Relaxed structures from a DFT study of the gas-phase protolysis Pt(MeCp)(CH3)3 + HCOOH → Pt(HCOO)(CH3)3 + MeCpH; MeCpH: 1-methylcyclopentadiene

They can include metastable forms and fragments. Learned potentials proposed many of the starting structures.

A free molecule (4 C, 10 H, 2 O and 1 Pt atoms, singlet), relaxed in ωB97X-D3(BJ):
17
pbc="F F F"
Pt 0 -0.353 0.354
C 0.189 1.355 1.393
H 1.262 1.603 1.45
H -0.361 2.212 0.977
H -0.186 1.167 2.416
C 0.454 0.577 -1.354
H -0.06 1.544 -1.43
H 1.545 0.71 -1.35
H 0.143 -0.099 -2.163
C -1.944 0.107 0.144
H -2.145 1.164 -0.084
H -2.451 -0.145 1.094
H -2.358 -0.525 -0.658
O 1.984 -1.375 0.429
C 1.497 -2.355 -0.204
H 2.147 -3.218 -0.451
O 0.286 -2.368 -0.563

The products' complex (10 C, 18 H, 2 O and 1 Pt atoms, singlet), relaxed in ωB97X-D3(BJ):
31
pbc="F F F"
Pt 0.072 0.046 -1.322
C 0.207 1.151 -3.002
H 1.256 1.106 -3.333
H -0.442 0.683 -3.757
H -0.091 2.198 -2.856
C -1.725 0.907 -0.966
H -1.848 1.172 0.094
H -1.866 1.814 -1.571
H -2.489 0.165 -1.25
C 0.81 1.607 -0.277
H 0.534 2.578 -0.714
H 1.909 1.517 -0.28
H 0.438 1.582 0.759
C -0.239 0.468 3.754
H 0.262 -0.061 4.582
H 0.288 1.427 3.618
H -1.273 0.684 4.057
C -0.2 -0.344 2.497
C 1.087 -0.824 1.869
H 1.583 -1.563 2.526
C 0.635 -1.513 0.608
H 1.299 -2.107 -0.02
C -0.733 -1.502 0.57
H -1.352 -2.061 -0.136
C -1.239 -0.764 1.742
H -2.295 -0.581 1.948
O -0.33 -1.772 -2.567
C 0.909 -1.963 -2.728
H 1.244 -2.807 -3.364
O 1.77 -1.224 -2.18
H 1.819 -0.017 1.703
